Relaxed point defects in Gd5Ni3 (P-1)

Each is one defect in a periodic cell, named by the atoms that it adds and removes. Nearby atoms may have rearranged, and its site needn't be the most stable one. Unless it was free, the lattice is the bulk crystal's, which may come from another functional.

One interstitial H atom (Gd10HNi6, net moment 76.9 μB), relaxed in r2SCAN with the lattice free:
17
Lattice="6.4845 0.0326 0.0929 -0.1596 7.9461 -0.0777 6.3615 -3.8477 7.3332" pbc="T T T"
Ni 1.156 0.786 0.027
Gd 4.514 4.954 1.712
Gd 7.804 3.068 1.797
Gd 3.199 0.296 2.515
Gd 6.457 -0.211 2.619
Ni 5.185 2.366 2.952
Ni 8.407 5.692 3.002
Ni 4.336 -1.589 4.299
Ni 7.558 1.737 4.349
Gd 6.286 4.314 4.681
Gd 9.544 3.807 4.786
Gd 4.939 1.035 5.503
Gd 8.229 -0.851 5.588
Gd 11.204 -1.983 7.341
H 9.552 0.128 7.317
Gd 7.901 2.238 7.293
Ni 11.587 3.317 7.274
